Relaxed structures: W(110) on Ti-ended Ti2GaC(0001) (211 MAX structure)

The metal film is strained to fit the substrate, and the learned potential PET-MAD placed it. DFT then relaxed the substrate's upper half and the film's two nearest planes, with the rest of the film rigid.

The substrate's slab alone (16 C, 16 Ga and 32 Ti atoms), relaxed in r2SCAN+rVV10:
64
Lattice="4.5918 2.6511 0 -6.1224 10.6042 0 0 0 31.2042" pbc="T T F"
Ga 1.53 0.884 5.5
Ga -0.001 3.535 5.5
Ga 3.06 3.535 5.5
Ga -1.532 6.186 5.5
Ga 1.53 6.186 5.5
Ga -3.062 8.837 5.5
Ga -0.001 8.837 5.5
Ga -1.531 11.488 5.5
Ti 0 1.768 7.637
Ti 3.062 1.768 7.637
Ti -1.53 4.419 7.637
Ti 1.531 4.419 7.637
Ti -3.061 7.07 7.637
Ti 0 7.07 7.637
Ti -4.591 9.721 7.637
Ti -1.53 9.721 7.637
C 0 0 8.8
C -1.53 2.651 8.8
C 1.531 2.651 8.8
C -3.061 5.302 8.8
C 0 5.302 8.8
C -4.592 7.953 8.8
C -1.53 7.953 8.8
C -3.061 10.604 8.8
Ti 1.531 0.884 9.931
Ti 0 3.535 9.931
Ti 3.061 3.535 9.931
Ti -1.531 6.186 9.931
Ti 1.531 6.186 9.931
Ti -3.061 8.837 9.931
Ti 0 8.837 9.931
Ti -1.531 11.488 9.931
Ga 0 1.767 12.116
Ga 3.061 1.767 12.116
Ga -1.531 4.418 12.116
Ga 1.531 4.418 12.116
Ga -3.061 7.07 12.116
Ga 0 7.07 12.116
Ga -4.592 9.72 12.116
Ga -1.531 9.72 12.116
Ti 1.53 0.884 14.291
Ti -0.001 3.535 14.291
Ti 3.06 3.535 14.291
Ti -1.532 6.186 14.291
Ti 1.53 6.186 14.291
Ti -3.062 8.837 14.291
Ti -0.001 8.837 14.291
Ti -1.532 11.488 14.291
C 1.529 2.652 15.458
C 4.591 2.652 15.458
C -0.001 5.303 15.458
C 3.06 5.303 15.458
C -1.532 7.954 15.458
C 1.529 7.954 15.458
C -3.062 10.605 15.458
C -0.001 10.605 15.458
Ti -0.001 1.768 16.573
Ti 3.061 1.768 16.573
Ti -1.531 4.419 16.573
Ti 1.53 4.419 16.573
Ti -3.062 7.07 16.573
Ti -0.001 7.07 16.573
Ti -4.593 9.721 16.573
Ti -1.531 9.721 16.573

The strained film alone (36 W atoms), relaxed in r2SCAN+rVV10:
36
Lattice="4.5918 2.6511 0 -6.1224 10.6042 0 0 0 31.2042" pbc="T T F"
W 0.999 1.537 18.771
W -0.872 3.599 18.771
W 2.359 3.893 18.771
W -2.743 5.661 18.771
W 0.488 5.955 18.771
W -1.382 8.017 18.771
W -3.253 10.079 18.771
W -0.022 10.374 18.771
W -1.892 12.435 18.771
W -0.629 1.391 20.912
W 2.602 1.685 20.912
W 0.732 3.747 20.912
W -1.139 5.809 20.912
W 2.092 6.104 20.912
W -3.01 7.871 20.912
W 0.222 8.165 20.912
W -4.88 9.933 20.912
W -1.649 10.227 20.912
W 0.985 1.54 23.129
W -0.886 3.602 23.129
W 2.345 3.897 23.129
W -2.757 5.664 23.129
W 0.474 5.959 23.129
W -1.396 8.021 23.129
W -3.267 10.083 23.129
W -0.036 10.377 23.129
W -1.906 12.439 23.129
W -0.631 1.393 25.365
W 2.6 1.688 25.365
W 0.73 3.75 25.365
W -1.141 5.811 25.365
W 2.09 6.106 25.365
W -3.012 7.873 25.365
W 0.219 8.168 25.365
W -4.882 9.935 25.365
W -1.651 10.23 25.365
